Relaxed structures: C2/m Ni3Sn4(001) on Pn-3m SiC2N4(110)

5 cells of Ni3Sn4(001) on 2 of SiC2N4(110), with [1-10] along [001]; the film is strained by +3.8% and −2.0% in the plane and −0.1% along its normal. The learned potential PET-MAD placed the film on the substrate, for up to three pairs of terminations. DFT then relaxed up to 6 Å on each side of the interface, with the rest of the substrate held and the rest of the film rigid, and the same atoms of each slab alone.

The strained slab of C2/m Ni3Sn4(001) alone (45 Ni and 60 Sn atoms), relaxed in r2SCAN+rVV10:
105
Lattice="6.6394 0 0 0 18.7791 0 0 0 26.88" pbc="T T F"
Sn 4.251 1.391 6.896
Sn 5.579 5.147 6.896
Sn 0.268 8.903 6.896
Sn 1.595 12.659 6.896
Sn 2.923 16.415 6.896
Ni 6.438 2.757 6.995
Ni 1.126 6.513 6.995
Ni 2.454 10.269 6.995
Ni 3.782 14.025 6.995
Ni 5.11 17.78 6.995
Sn 0.707 0.354 7.409
Sn 2.035 4.11 7.409
Sn 3.363 7.866 7.409
Sn 4.691 11.622 7.409
Sn 6.018 15.378 7.409
Ni 4.304 3.452 8.397
Ni 5.632 7.208 8.397
Ni 0.321 10.963 8.397
Ni 1.648 14.719 8.397
Ni 2.976 18.475 8.397
Sn 6.61 2.749 9.431
Sn 1.299 6.505 9.431
Sn 2.627 10.261 9.431
Sn 3.954 14.017 9.431
Sn 5.282 17.773 9.431
Sn 3.134 1.718 9.954
Sn 4.462 5.474 9.954
Sn 5.79 9.23 9.954
Sn 0.478 12.985 9.954
Sn 1.806 16.741 9.954
Ni 0.85 0.368 10.117
Ni 2.178 4.124 10.117
Ni 3.506 7.88 10.117
Ni 4.834 11.636 10.117
Ni 6.161 15.391 10.117
Ni 1.08 2.39 11.759
Ni 2.408 6.146 11.759
Ni 3.736 9.902 11.759
Ni 5.064 13.658 11.759
Ni 6.392 17.413 11.759
Sn 5.373 1.061 11.853
Sn 0.061 4.816 11.853
Sn 1.389 8.572 11.853
Sn 2.717 12.328 11.853
Sn 4.045 16.084 11.853
Sn 1.944 0.017 12.505
Sn 3.272 3.773 12.505
Sn 4.6 7.529 12.505
Sn 5.928 11.285 12.505
Sn 0.616 15.04 12.505
Ni 5.559 3.084 13.442
Ni 0.248 6.84 13.442
Ni 1.575 10.596 13.442
Ni 2.903 14.352 13.442
Ni 4.231 18.108 13.442
Sn 1.207 2.403 14.373
Sn 2.535 6.159 14.373
Sn 3.863 9.915 14.373
Sn 5.191 13.671 14.373
Sn 6.518 17.427 14.373
Sn 4.418 1.358 15.026
Sn 5.746 5.114 15.026
Sn 0.434 8.87 15.026
Sn 1.762 12.626 15.026
Sn 3.09 16.381 15.026
Ni 2.069 0.028 15.118
Ni 3.397 3.784 15.118
Ni 4.724 7.539 15.118
Ni 6.052 11.295 15.118
Ni 0.741 15.051 15.118
Ni 2.308 2.046 16.745
Ni 3.636 5.801 16.745
Ni 4.963 9.557 16.745
Ni 6.291 13.313 16.745
Ni 0.98 17.069 16.745
Sn 0.019 0.696 16.924
Sn 1.347 4.452 16.924
Sn 2.675 8.208 16.924
Sn 4.003 11.964 16.924
Sn 5.331 15.719 16.924
Sn 4.507 3.422 17.442
Sn 5.835 7.178 17.442
Sn 0.523 10.934 17.442
Sn 1.851 14.69 17.442
Sn 3.179 18.445 17.442
Ni 0.189 2.714 18.493
Ni 1.517 6.47 18.493
Ni 2.845 10.225 18.493
Ni 4.173 13.981 18.493
Ni 5.501 17.737 18.493
Sn 2.448 2.062 19.492
Sn 3.776 5.818 19.492
Sn 5.104 9.573 19.492
Sn 6.432 13.329 19.492
Sn 1.12 17.085 19.492
Ni 4.672 3.418 19.883
Ni 6 7.174 19.883
Ni 0.689 10.93 19.883
Ni 2.016 14.685 19.883
Ni 3.344 18.441 19.883
Sn 5.521 1.031 19.971
Sn 0.209 4.787 19.971
Sn 1.537 8.543 19.971
Sn 2.865 12.299 19.971
Sn 4.193 16.055 19.971
